Relaxed structures: CuHg2GaSe4

In CuHg2GaSe4, one Hg atom in 8 was replaced by Na, Cd or Sb. All runs used one cell of 32 atoms, in which the atoms and the lattice relaxed.

Na substituting for Hg in CuHg2GaSe4 (I-42m), 1 in 8, relaxed in r2SCAN:
{"group": "I-4", "cell": {"a": 8.18, "c": 24.352}, "sites": [["Cu", "8g", 0.248, 0.7502, 0.8748], ["Ga", "8g", 0.244, 0.2503, 0.8748], ["Hg", "2a", 0, 0, 0], ["Hg", "2c", 0, 0.5, 0.25], ["Hg", "2d", 0, 0.5, 0.75], ["Hg", "4e", 0, 0, 0.2536], ["Hg", "4f", 0, 0.5, 0.5039], ["Na", "2b", 0, 0, 0.5], ["Se", "8g", 0.0002, 0.2536, 0.3215], ["Se", "8g", 0.0004, 0.7488, 0.5736], ["Se", "8g", 0.0016, 0.2518, 0.0701], ["Se", "8g", 0.0039, 0.7549, 0.8184]]}

Na substituting for Hg in CuHg2GaSe4 (I-42m), 1 in 8, relaxed in PBEsol:
{"group": "I-4", "cell": {"a": 8.119, "c": 24.234}, "sites": [["Cu", "8g", 0.2474, 0.7515, 0.8746], ["Ga", "8g", 0.2436, 0.2501, 0.8747], ["Hg", "2a", 0, 0, 0], ["Hg", "2c", 0, 0.5, 0.25], ["Hg", "2d", 0, 0.5, 0.75], ["Hg", "4e", 0, 0, 0.2541], ["Hg", "4f", 0, 0.5, 0.5038], ["Na", "2b", 0, 0, 0.5], ["Se", "8g", 0.0024, 0.2522, 0.5739], ["Se", "8g", 0.0025, 0.7459, 0.3215], ["Se", "8g", 0.0038, 0.2519, 0.0699], ["Se", "8g", 0.0062, 0.7555, 0.8179]]}

Cd substituting for Hg in CuHg2GaSe4 (I-42m), 1 in 8, relaxed in r2SCAN:
{"group": "I-4", "cell": {"a": 8.246, "c": 23.939}, "sites": [["Cd", "2b", 0, 0, 0.5], ["Cu", "8g", 0.2492, 0.7507, 0.3754], ["Ga", "8g", 0.25, 0.75, 0.125], ["Hg", "2a", 0, 0, 0], ["Hg", "2c", 0, 0.5, 0.25], ["Hg", "2d", 0, 0.5, 0.75], ["Hg", "4e", 0, 0, 0.2496], ["Hg", "4f", 0, 0.5, 0.5001], ["Se", "8g", 0.0002, 0.7516, 0.57], ["Se", "8g", 0.0009, 0.7504, 0.3207], ["Se", "8g", 0.0012, 0.25, 0.0708], ["Se", "8g", 0.0013, 0.7495, 0.821]]}

Cd substituting for Hg in CuHg2GaSe4 (I-42m), 1 in 8, relaxed in PBEsol:
{"group": "I-4", "cell": {"a": 8.192, "c": 23.759}, "sites": [["Cd", "2b", 0, 0, 0.5], ["Cu", "8g", 0.2492, 0.2494, 0.6247], ["Ga", "8g", 0.2499, 0.75, 0.125], ["Hg", "2a", 0, 0, 0], ["Hg", "2c", 0, 0.5, 0.25], ["Hg", "2d", 0, 0.5, 0.75], ["Hg", "4e", 0, 0, 0.2496], ["Hg", "4f", 0, 0.5, 0.5], ["Se", "8g", 0.0022, 0.2485, 0.5699], ["Se", "8g", 0.0033, 0.7504, 0.3205], ["Se", "8g", 0.0036, 0.25, 0.0706], ["Se", "8g", 0.0036, 0.7496, 0.8208]]}

Sb substituting for Hg in CuHg2GaSe4 (I-42m), 1 in 8, relaxed in r2SCAN:
{"group": "I-4", "cell": {"a": 8.25, "c": 24.413}, "sites": [["Cu", "8g", 0.2452, 0.2502, 0.1259], ["Ga", "8g", 0.2453, 0.7524, 0.1274], ["Hg", "2a", 0, 0, 0], ["Hg", "2c", 0, 0.5, 0.25], ["Hg", "2d", 0, 0.5, 0.75], ["Hg", "4e", 0, 0, 0.2511], ["Hg", "4f", 0, 0.5, 0.0018], ["Sb", "2b", 0, 0, 0.5], ["Se", "8g", 0.0001, 0.2483, 0.0709], ["Se", "8g", 0.0004, 0.7487, 0.3207], ["Se", "8g", 0.0013, 0.2591, 0.5746], ["Se", "8g", 0.0031, 0.7518, 0.8197]]}

Sb substituting for Hg in CuHg2GaSe4 (I-42m), 1 in 8, relaxed in PBEsol:
{"group": "I-4", "cell": {"a": 8.199, "c": 24.189}, "sites": [["Cu", "8g", 0.2452, 0.2509, 0.1259], ["Ga", "8g", 0.2452, 0.7523, 0.1274], ["Hg", "2a", 0, 0, 0], ["Hg", "2c", 0, 0.5, 0.25], ["Hg", "2d", 0, 0.5, 0.75], ["Hg", "4e", 0, 0, 0.2508], ["Hg", "4f", 0, 0.5, 0.0019], ["Sb", "2b", 0, 0, 0.5], ["Se", "8g", 0.0024, 0.248, 0.0707], ["Se", "8g", 0.0028, 0.7491, 0.3203], ["Se", "8g", 0.0035, 0.2601, 0.5743], ["Se", "8g", 0.0057, 0.7514, 0.8196]]}
